Relaxed point defects in Sc5Al13Ti2 (P4/mmm)

Each is one defect in a periodic cell, named by the atoms that it adds and removes. Nearby atoms may have rearranged, and its site needn't be the most stable one. Unless it was free, the lattice is the bulk crystal's, which may come from another functional.

One interstitial H atom (Al52HSc20Ti8, net moment 1.5 μB), relaxed in r2SCAN with the lattice free:
81
Lattice="-4.0818 -4.0818 0 0 -8.1635 0 0 20.4089 41.6394" pbc="T T T"
Al -2.039 -6.124 2.312
Al -2.039 -2.042 2.312
Sc -4.08 -8.165 2.488
Sc -4.08 -4.083 2.526
Al -4.08 -6.127 4.468
Al -2.036 -4.083 4.468
Al -4.08 -2.039 4.468
Al -2.042 -0.001 4.468
Ti -4.08 -8.165 6.401
Al -2.039 -6.124 6.426
Ti -4.08 -4.083 6.404
Al -2.039 -2.042 6.426
Al -4.08 -6.123 8.359
Al -2.04 -4.083 8.359
Al -4.08 -2.043 8.359
Al -2.038 -0.001 8.359
Sc -4.08 -4.083 10.412
Al -2.039 -2.042 10.411
Sc -4.08 -0.001 10.41
Al -2.039 2.04 10.411
Al -4.08 -6.124 12.463
Al -2.039 -4.083 12.463
Al -4.08 -2.042 12.463
Al -2.039 -0.001 12.463
Ti -4.08 -4.083 14.419
Al -2.039 -2.042 14.396
Ti -4.08 -0.001 14.419
Al -2.039 2.04 14.396
Al -4.08 -2.043 16.355
Al -2.039 -0.001 16.355
Al -4.08 2.04 16.355
Al -2.039 4.08 16.355
Sc -4.08 -0.001 18.326
Sc -4.08 4.08 18.325
Al -2.039 2.04 18.493
Al -2.039 6.121 18.493
Sc -4.08 2.04 20.815
Sc -2.039 4.08 20.815
Sc -4.08 6.121 20.815
Sc -2.039 8.162 20.815
Al -2.039 2.04 23.137
Al -2.039 6.121 23.137
Sc -4.08 -0.001 23.305
Sc -4.08 4.08 23.305
Al -4.08 2.04 25.276
Al -2.039 4.08 25.276
Al -4.08 6.121 25.276
Al -2.039 8.162 25.276
Ti -4.08 4.08 27.211
Al -2.039 6.121 27.234
Ti -4.08 8.162 27.211
Al -2.039 10.203 27.234
Al -4.08 6.121 29.166
Al -2.039 8.162 29.166
Al -4.08 10.203 29.166
Al -2.039 12.244 29.166
Sc -4.08 4.08 31.219
Al -2.039 6.121 31.219
Sc -4.08 8.162 31.217
Al -2.039 10.203 31.219
Al -4.08 6.122 33.271
Al -2.04 8.162 33.271
Al -4.08 10.202 33.271
Al -2.038 12.244 33.271
Ti -4.08 8.162 35.226
Al -2.039 10.203 35.204
Ti -4.08 12.244 35.229
Al -2.039 14.285 35.204
Al -4.08 6.117 37.162
Al -2.034 8.162 37.162
Al -4.08 10.208 37.162
Al -2.043 12.244 37.162
Sc -4.08 8.162 39.103
Sc -4.08 12.244 39.153
Al -2.039 10.203 39.321
Al -2.039 14.285 39.321
H -4.08 8.162 41.123
Sc -4.08 10.199 41.631
Sc -2.035 12.244 41.631
Sc -4.08 14.288 41.631
Sc -2.043 16.326 41.631
